Relaxed structures from a DFT study of an adlayer of MoCp on Si-terminated hexagonal MoSi2(10-11)

They can include metastable forms and reference structures, such as a clean host or a free molecule. Learned potentials proposed many of the starting structures, and made any amorphous part.

A slab (C50H50Mo40Si70), relaxed in rev-vdW-DF2 with the first 45 atoms held:
210
Lattice="13.8718 0 0 -5.2924 12.8226 0 0 0 27.5" pbc="T T F"
Si 7.802 1.327 6.018
Si 2.546 1.763 6
Si 3.97 3.891 6.018
Si -1.287 4.328 6
Si 0.137 6.456 6.018
Si 8.752 6.892 6
Si -3.696 9.02 6.018
Si 4.919 9.457 6
Si 6.343 11.585 6.018
Si 1.086 12.021 6
Si 11.927 1.24 6.596
Si 8.094 3.804 6.596
Si 4.261 6.369 6.596
Si 0.429 8.933 6.596
Si -3.404 11.498 6.596
Si 5.538 2.025 7.139
Mo 0.258 2.458 7.148
Si 1.705 4.59 7.139
Mo 10.297 5.023 7.148
Si -2.128 7.154 7.139
Mo 6.464 7.587 7.148
Si 7.911 9.719 7.139
Mo 2.631 10.152 7.148
Si 4.079 12.283 7.139
Mo -1.202 12.716 7.148
Mo 9.633 1.958 7.717
Mo 5.8 4.523 7.717
Mo 1.968 7.087 7.717
Mo -1.865 9.652 7.717
Mo 8.174 12.216 7.717
Mo 7.054 0.176 8.287
Si 1.803 0.589 8.296
Mo 3.221 2.74 8.287
Si 11.842 3.153 8.296
Mo -0.612 5.305 8.287
Si 8.009 5.718 8.296
Mo 9.427 7.869 8.287
Si 4.176 8.282 8.296
Mo 5.594 10.434 8.287
Si 0.343 10.847 8.296
Si 11.172 0.112 8.839
Si 7.34 2.676 8.839
Si 3.507 5.241 8.839
Si -0.326 7.805 8.839
Si -4.159 10.37 8.839
Si 9.475 3.891 9.348
Si -2.014 11.599 9.326
Si 4.678 0.902 9.364
Si 13.307 1.331 9.375
Si 0.852 3.42 9.412
Si 10.888 5.982 9.398
Si 5.653 6.46 9.361
Si 7.059 8.577 9.393
Si 1.812 9.025 9.362
Si 3.242 11.118 9.398
Si 8.816 0.727 10.004
Si -2.665 8.412 10.044
Si 4.986 3.346 10.082
Si 1.155 5.851 10.058
Si 7.379 11.045 10.068
Mo 11.013 1.966 10.535
Mo 3.367 7.076 10.501
Si 2.436 1.569 10.607
Si -1.394 4.112 10.632
Mo 7.211 4.537 10.589
Si 8.606 6.658 10.625
Si 4.812 9.279 10.56
Mo -0.48 9.682 10.62
Si 1 11.764 10.592
Mo -4.273 12.249 10.578
Mo 6.51 1.44 11.032
Mo -1.113 6.606 11.111
Mo 8.89 9.163 11.113
Mo 5.117 11.777 11.107
Mo 2.731 4.05 11.156
Mo -1.326 12.49 11.516
Mo 0.044 2.262 11.596
Mo 10.144 4.712 11.573
Mo 6.267 7.45 11.559
Mo 2.493 9.89 11.587
Si -2.826 10.354 11.573
Si 8.764 2.536 11.712
Si 1.102 7.761 11.707
Si 12.657 0.122 11.845
Si 4.99 5.319 11.81
Si 10.421 7.172 12.178
Si 2.782 12.356 12.201
Si 4.095 2.127 12.338
Si 0.431 4.692 12.284
Si 6.616 9.917 12.269
Si 4.138 8.181 12.732
Si 6.309 3.209 12.776
Si 10.213 0.767 12.853
Si 11.578 2.842 12.933
Si 2.674 5.926 12.899
Si -3.232 12.698 12.969
Si -1.375 8.165 13.119
Si 8.788 10.951 13.052
Si 0.606 9.851 13.25
Si 8.418 4.326 13.308
H 0.12 12.481 13.473
H 7.932 6.88 13.696
Mo -1.754 10.633 13.798
Mo 7.807 1.357 13.89
Mo 4.173 4.208 13.881
Mo 0.375 6.582 13.945
Mo -3.67 8.996 13.883
H 6.285 6.063 14.139
H 3.848 11.108 14.1
Mo 6.607 11.84 14.057
H 1.022 2.114 14.216
Mo 2.227 8.233 14.23
C 6.005 0.056 14.299
H 4.959 1.955 14.712
H 10.214 6.06 14.652
C 8.329 7.233 14.66
H 7.38 9.23 14.688
H -0.852 3.968 14.801
H 5.417 9.101 14.846
H 2.056 11.186 14.792
C 4.646 11.193 14.829
C 5.78 1.288 14.947
C 5.758 5.552 14.94
C 8.202 8.616 14.998
C 1.747 12.199 14.998
C 1.059 1.484 15.11
Mo 10.441 1.765 15.11
H 6.714 3.497 15.097
H 11.108 4.585 15.187
C 9.607 6.754 15.233
C 5.519 10.129 15.189
Mo -3.788 12.038 15.185
C -0.435 4.86 15.258
H 4.068 6.964 15.271
H 12.782 1.055 15.43
H 8.631 3.756 15.407
C 5.97 4.198 15.443
H 1.703 4.294 15.361
C 4.471 5.966 15.41
C 0.938 5.04 15.555
C -1.116 6.046 15.642
H -2.164 6.245 15.559
H 3.122 9.989 15.65
C 5.042 12.367 15.579
H 9.46 0.33 15.682
H 3.22 1.607 15.697
H -1.349 10.177 15.684
C -0.062 0.901 15.759
C 2.221 1.25 15.918
C 10.797 3.884 15.935
C 10.209 7.929 15.878
C 9.236 8.979 15.901
C 6.699 1.385 16.033
C 7.434 0.18 16.086
C 1.11 6.346 16.126
C 9.424 3.618 16.216
C 4.803 3.828 16.187
C 3.921 4.928 16.2
Mo 7.937 5.52 16.191
C -0.177 6.959 16.18
C 6.421 10.613 16.176
H -0.428 12.673 16.166
C 2.672 9.193 16.255
C -1.943 11.005 16.261
C 6.11 11.959 16.43
H -2.758 7.91 16.476
H 9.26 9.896 16.491
H 2.014 6.766 16.568
H -0.39 7.945 16.579
H 6.761 2.198 16.748
H 4.652 2.905 16.739
C 11.626 3.045 16.725
H 0.64 10.089 16.676
H 7.199 10.056 16.679
H -1.163 3.074 16.789
H 3.01 4.967 16.782
C -0.952 11.975 16.791
H 2.826 12.7 16.875
C 0.402 0.288 16.968
H 4.595 8.212 16.968
C 1.475 9.488 17.028
C 1.791 0.534 17.077
C 9.425 2.459 17.075
H 6.611 12.601 17.136
C 3.563 8.486 17.174
C 10.778 2.149 17.419
H 8.561 1.986 17.524
H 7.207 8.151 17.496
C -2.389 10.317 17.522
H -3.072 9.484 17.6
H 5.448 6.132 17.704
H 8.406 12.565 17.71
C 7.45 7.127 17.758
H 2.42 0.2 17.894
C 6.519 6.056 17.865
H 11.088 1.397 18.14
C 8.743 6.611 18.082
H 9.672 7.17 18.107
C -0.85 11.889 18.146
C 7.229 4.867 18.247
C 1.592 8.897 18.267
C 8.611 5.234 18.381
C 2.89 8.277 18.359
H 6.787 3.899 18.469
C -1.749 10.858 18.602
H 9.427 4.576 18.663
H -0.21 12.505 18.779
H 0.836 8.905 19.051
H 3.282 7.757 19.233
H -1.899 10.555 19.638

A slab (C50H50Mo40Si70), relaxed in rev-vdW-DF2 with the first 45 atoms held:
210
Lattice="13.8718 0 0 -5.2924 12.8226 0 0 0 27.5" pbc="T T F"
Si 7.802 1.327 6.018
Si 2.546 1.763 6
Si 3.97 3.891 6.018
Si -1.287 4.328 6
Si 0.137 6.456 6.018
Si 8.752 6.892 6
Si -3.696 9.02 6.018
Si 4.919 9.457 6
Si 6.343 11.585 6.018
Si 1.086 12.021 6
Si 11.927 1.24 6.596
Si 8.094 3.804 6.596
Si 4.261 6.369 6.596
Si 0.429 8.933 6.596
Si -3.404 11.498 6.596
Si 5.538 2.025 7.139
Mo 0.258 2.458 7.148
Si 1.705 4.59 7.139
Mo 10.297 5.023 7.148
Si -2.128 7.154 7.139
Mo 6.464 7.587 7.148
Si 7.911 9.719 7.139
Mo 2.631 10.152 7.148
Si 4.079 12.283 7.139
Mo -1.202 12.716 7.148
Mo 9.633 1.958 7.717
Mo 5.8 4.523 7.717
Mo 1.968 7.087 7.717
Mo -1.865 9.652 7.717
Mo 8.174 12.216 7.717
Mo 7.054 0.176 8.287
Si 1.803 0.589 8.296
Mo 3.221 2.74 8.287
Si 11.842 3.153 8.296
Mo -0.612 5.305 8.287
Si 8.009 5.718 8.296
Mo 9.427 7.869 8.287
Si 4.176 8.282 8.296
Mo 5.594 10.434 8.287
Si 0.343 10.847 8.296
Si 11.172 0.112 8.839
Si 7.34 2.676 8.839
Si 3.507 5.241 8.839
Si -0.326 7.805 8.839
Si -4.159 10.37 8.839
Si 4.708 0.866 9.399
Si -0.549 1.329 9.38
Si 0.833 3.451 9.408
Si 9.473 3.896 9.359
Si 10.896 5.986 9.405
Si 5.638 6.462 9.378
Si 7.045 8.582 9.404
Si 1.809 9.017 9.381
Si 3.202 11.134 9.422
Si -2.021 11.581 9.364
Si -2.679 8.442 10.049
Si 8.806 0.76 10.113
Si 4.973 3.295 10.066
Si 1.132 5.889 10.104
Si 7.347 11.014 10.065
Mo 11.012 1.951 10.547
Mo 7.155 4.528 10.498
Mo 3.333 7.093 10.516
Mo -0.482 9.652 10.507
Mo -4.305 12.188 10.492
Si 2.447 1.557 10.616
Si 8.614 6.693 10.582
Si 4.772 9.243 10.611
Si 0.984 11.852 10.619
Si -1.425 4.053 10.749
Mo 2.701 4.051 11.078
Mo -1.129 6.598 11.091
Mo 8.915 9.163 11.088
Mo 5.062 11.71 11.089
Mo 6.566 1.511 11.176
Mo 10.064 4.863 11.542
Mo 0.188 2.151 11.633
Mo 2.426 9.938 11.596
Mo -1.371 12.481 11.621
Si 12.536 0.144 11.743
Si 4.894 5.239 11.708
Mo 6.222 7.37 11.675
Si 8.831 2.752 11.827
Si -2.67 10.314 11.811
Si 1.075 7.864 11.906
Si 10.467 7.297 12.208
Si 4.249 2.199 12.269
Si 0.398 4.643 12.281
Si 6.566 9.854 12.287
Si 2.711 12.406 12.411
Si 7.813 5.542 12.745
Si 1.731 0.201 12.771
Si 10.225 0.73 12.835
Si 0.146 10.629 12.78
Si 8.728 10.94 12.784
Si 6.364 3.443 12.924
Si 2.483 5.97 12.882
Si 3.887 8.089 12.889
Si -1.225 8.382 13.004
Si -0.306 0.981 13.863
Mo 7.925 1.731 13.876
Mo 4.057 4.243 13.91
Mo 0.227 6.517 13.908
Mo -3.496 9.138 13.956
Mo 6.571 11.827 13.958
Mo 5.475 6.361 14.089
H -2.15 5.737 14.234
H 4.314 9.935 14.197
H 11.861 3.102 14.26
H 7.635 8.219 14.324
Mo -1.909 11.466 14.269
H 2.725 1.569 14.415
H 9.912 3.956 14.356
H 9.405 6.237 14.439
H 2.127 9.731 14.449
H 1.127 3.707 14.574
Mo -4.312 11.833 14.831
C 2.955 2.495 14.925
C 9.288 3.272 14.919
C -1.51 5.149 14.905
C 9.525 7.21 14.905
C 8.555 8.254 14.901
C 4.943 10.526 14.853
C 2.111 3.617 15.025
C -1.551 3.761 14.995
H 3.752 12.366 14.962
H 0.078 8.165 15.11
H 5.461 0.546 15.168
H 7.489 4.485 15.16
Mo 3.248 7.137 15.191
H 10.645 1.576 15.303
C 2.126 9.06 15.306
C 4.654 11.846 15.255
C 9.655 1.992 15.411
C 7.977 3.549 15.361
H 6.539 9.111 15.465
C 6.143 10.111 15.488
H 0.923 10.877 15.465
C 1.115 8.049 15.552
C -0.448 12.61 15.647
C 4.141 2.763 15.677
C -0.054 11.248 15.736
H 4.985 2.111 15.794
C 10.592 7.599 15.758
C 9.038 9.279 15.789
C 2.734 4.563 15.911
C -0.638 5.662 15.943
H 6.127 4.977 15.952
H -2.416 7.003 15.994
C 8.542 1.454 16.132
H -0.346 2.339 16.11
C 7.506 2.432 16.098
C -0.803 3.329 16.134
H 8.481 10.14 16.145
C 5.693 12.279 16.137
C 6.323 6.006 16.25
C 3.988 4.013 16.31
C -3.604 8.834 16.341
C -1.119 10.499 16.297
C 6.606 11.207 16.274
C -1.741 12.727 16.252
H 2.199 5.361 16.412
H -0.841 6.613 16.437
C 3.017 9.083 16.418
H 3.001 0.813 16.462
C 5.213 6.911 16.534
H -1.081 9.439 16.522
H 6.567 2.361 16.637
H 10.595 4.856 16.581
H 3.847 9.757 16.568
C -2.166 11.427 16.634
H 11.068 0.395 16.676
H 8.502 0.524 16.69
C -0.236 4.496 16.774
H 4.303 6.395 16.927
C 1.418 7.495 16.853
H 4.668 4.431 17.045
H 8.397 5.889 17.047
C 7.439 6.403 17.009
H 7.425 11.221 16.99
H -3.039 9.313 17.127
H -3.05 11.241 17.246
H 0.737 4.478 17.253
C 2.576 8.102 17.348
H 13.348 0.634 17.448
H 0.879 6.709 17.369
C 5.764 7.883 17.47
C 10.685 4.695 17.65
C 7.085 7.556 17.745
H 1.344 2.526 17.855
H 5.232 8.73 17.897
H 9.411 2.871 17.977
C -0.451 1.27 18.329
H -1.89 6.423 18.307
H 3.075 7.84 18.28
Mo 12.379 3.393 18.434
C 10.105 3.606 18.368
H 7.751 8.107 18.409
C 0.541 2.282 18.548
C 11.44 5.516 18.553
C 12.534 1.287 19.427
H 11.664 0.648 19.558
C 10.548 3.744 19.722
C 0.294 2.927 19.795
C 11.375 4.916 19.831
C -0.882 2.304 20.334
H 0.921 3.667 20.282
H 10.29 3.075 20.538
H -2.013 5.281 20.734
H 12.533 2.546 21.289

A slab (C50H50Mo40Si70), relaxed in rev-vdW-DF2 with the first 45 atoms held:
210
Lattice="13.8718 0 0 -5.2924 12.8226 0 0 0 27.5" pbc="T T F"
Si 7.802 1.327 6.018
Si 2.546 1.763 6
Si 3.97 3.891 6.018
Si -1.287 4.328 6
Si 0.137 6.456 6.018
Si 8.752 6.892 6
Si -3.696 9.02 6.018
Si 4.919 9.457 6
Si 6.343 11.585 6.018
Si 1.086 12.021 6
Si 11.927 1.24 6.596
Si 8.094 3.804 6.596
Si 4.261 6.369 6.596
Si 0.429 8.933 6.596
Si -3.404 11.498 6.596
Si 5.538 2.025 7.139
Mo 0.258 2.458 7.148
Si 1.705 4.59 7.139
Mo 10.297 5.023 7.148
Si -2.128 7.154 7.139
Mo 6.464 7.587 7.148
Si 7.911 9.719 7.139
Mo 2.631 10.152 7.148
Si 4.079 12.283 7.139
Mo -1.202 12.716 7.148
Mo 9.633 1.958 7.717
Mo 5.8 4.523 7.717
Mo 1.968 7.087 7.717
Mo -1.865 9.652 7.717
Mo 8.174 12.216 7.717
Mo 7.054 0.176 8.287
Si 1.803 0.589 8.296
Mo 3.221 2.74 8.287
Si 11.842 3.153 8.296
Mo -0.612 5.305 8.287
Si 8.009 5.718 8.296
Mo 9.427 7.869 8.287
Si 4.176 8.282 8.296
Mo 5.594 10.434 8.287
Si 0.343 10.847 8.296
Si 11.172 0.112 8.839
Si 7.34 2.676 8.839
Si 3.507 5.241 8.839
Si -0.326 7.805 8.839
Si -4.159 10.37 8.839
Si 4.691 0.882 9.402
Si 13.32 1.332 9.353
Si 0.847 3.441 9.411
Si 9.491 3.893 9.358
Si 10.899 6.008 9.391
Si 5.65 6.463 9.368
Si 7.057 8.556 9.396
Si 1.799 9.015 9.371
Si 3.194 11.135 9.404
Si -2.013 11.582 9.381
Si 4.995 3.303 10.044
Si 7.38 10.986 9.976
Si 8.817 0.78 10.075
Si 1.144 5.897 10.08
Si -2.681 8.462 10.062
Mo 7.202 4.52 10.514
Mo -0.502 9.657 10.499
Si 2.436 1.56 10.625
Mo 11.052 1.967 10.59
Si -1.415 4.091 10.636
Si 8.644 6.707 10.563
Mo 3.358 7.097 10.589
Si 4.768 9.211 10.621
Si 0.953 11.863 10.563
Mo -4.282 12.219 10.551
Mo 5.073 11.707 11.011
Mo 2.716 4.043 11.104
Mo -1.123 6.605 11.104
Mo 8.949 9.203 11.101
Mo 6.56 1.525 11.174
Mo 10.117 4.881 11.542
Mo 0.109 2.134 11.593
Mo 6.319 7.341 11.613
Mo 2.363 9.986 11.568
Si 4.938 5.2 11.681
Mo -1.398 12.531 11.685
Si 7.319 12.772 11.693
Si 8.84 2.759 11.817
Si 1.099 7.839 11.87
Si -2.669 10.383 11.857
Si 6.645 9.811 12.131
Si 10.459 7.351 12.243
Si 4.239 2.208 12.281
Si 0.334 4.596 12.256
Si 2.609 12.389 12.333
Si 0.102 10.631 12.718
Si 10.128 0.612 12.764
Si 8.027 5.605 12.771
Si 2.363 5.881 12.794
Si 6.542 3.429 12.947
Si 8.745 11.011 12.867
Si 1.579 0.291 12.962
Si -1.27 8.39 12.988
Si 4.392 7.23 13.196
Si 12.229 1.678 13.311
H 4.129 9.82 13.274
H 11.757 4.031 13.58
Mo 6.381 11.579 13.84
Mo 7.988 1.592 13.853
Mo 0.192 6.515 13.874
Mo 4.072 4.228 14.002
Mo -3.437 9.31 14.01
Mo 6.082 5.714 14.2
H 7.747 8.591 14.186
C 4.656 10.198 14.152
H 10.059 3.405 14.253
H 2.528 9.306 14.261
Mo -1.66 11.592 14.308
H 11.133 6.382 14.509
H 0.138 3.297 14.591
C -1.766 4.391 14.562
H 6.074 8.555 14.57
H 2.875 1.557 14.718
H 3.463 11.982 14.684
C -1.903 5.794 14.838
H 9.272 6.519 14.75
C 5.749 9.557 14.802
H 6.271 0.045 14.855
C 8.558 8.609 14.896
H 1.092 10.231 14.915
C 4.321 11.352 14.89
H 5.496 1.854 14.968
C 9.533 2.838 15.015
H 0.291 8.184 14.977
H 10.506 0.774 15.074
Mo 2.982 6.538 15.143
C 9.432 7.524 15.128
C 2.458 8.678 15.142
Mo -4.574 11.94 15.139
C 3.348 2.413 15.189
C -0.529 3.928 15.181
H 12.477 0.949 15.323
H 1.025 2.056 15.314
C 4.762 2.558 15.342
C 0.285 10.807 15.331
C 9.734 1.448 15.415
H 7.804 4.195 15.351
C 0.268 12.229 15.389
C 8.23 3.21 15.479
C 1.281 7.923 15.472
H 7.102 7.302 15.728
C 9.038 9.72 15.688
C 2.729 3.521 15.804
C 0.013 5.117 15.846
C -0.953 6.147 15.82
H 1.674 3.679 15.914
C 6.098 10.336 15.926
H 8.272 10.547 15.88
C 0.727 1.288 15.996
C 5.027 3.775 16.031
C 5.245 11.466 15.969
C 13.252 0.851 16.148
C 8.558 1.025 16.118
C 10.39 7.925 16.102
C -0.782 10.31 16.138
C 7.669 2.116 16.186
Mo 11.722 2.719 16.166
C 3.372 8.569 16.239
C 3.758 4.394 16.286
H 4.341 9.029 16.333
H -1.013 9.267 16.317
C -0.774 12.603 16.27
H 5.975 4.139 16.423
C 6.838 6.436 16.351
H -0.949 7.04 16.435
C -3.731 9.248 16.463
H 8.385 0.057 16.578
H 4.316 0.787 16.599
H 0.831 5.09 16.554
H 8.876 5.477 16.64
H -2.732 7.296 16.55
H 6.729 2.101 16.726
H 6.788 10.023 16.702
C -1.413 11.428 16.737
H 5.249 12.233 16.737
C 1.486 7.388 16.795
C 1.566 0.552 16.863
H 3.638 5.255 16.958
C 7.899 5.716 17.048
C 8.02 12.517 17.004
H 2.597 0.777 17.074
H 4.946 7.243 17.206
C 2.769 7.766 17.232
H -3.187 9.809 17.208
C 5.812 6.627 17.358
H 0.79 6.823 17.401
H 7.177 11.954 17.379
H 11.152 5.358 17.506
H -2.198 11.401 17.48
C -4.511 12.365 17.473
H 9.275 3.436 17.688
C 10.339 3.301 17.849
C 11.333 4.318 17.753
C -1.281 3.725 18.091
H -0.321 4.226 18.134
C 10.979 2.073 18.235
H 3.212 7.482 18.185
H -4.186 11.647 18.223
C 7.455 5.372 18.309
H 10.483 1.126 18.434
C 12.372 2.359 18.383
C 6.149 5.943 18.505
H 13.147 1.649 18.659
H 8.008 4.794 19.05
H 5.556 5.871 19.416
